Relaxed structures from a DFT study of VN (Fm-3m)

They can include metastable forms and reference structures, such as a clean host or a free molecule. Learned potentials proposed many of the starting structures, and made any amorphous part.

A crystal (1 N and 1 V atoms), relaxed in rev-vdW-DF2:
2
Lattice="0 2.0504 2.0504 2.0504 0 2.0504 2.0504 2.0504 0" pbc="T T T"
V 0 0 0
N 2.05 2.05 2.05
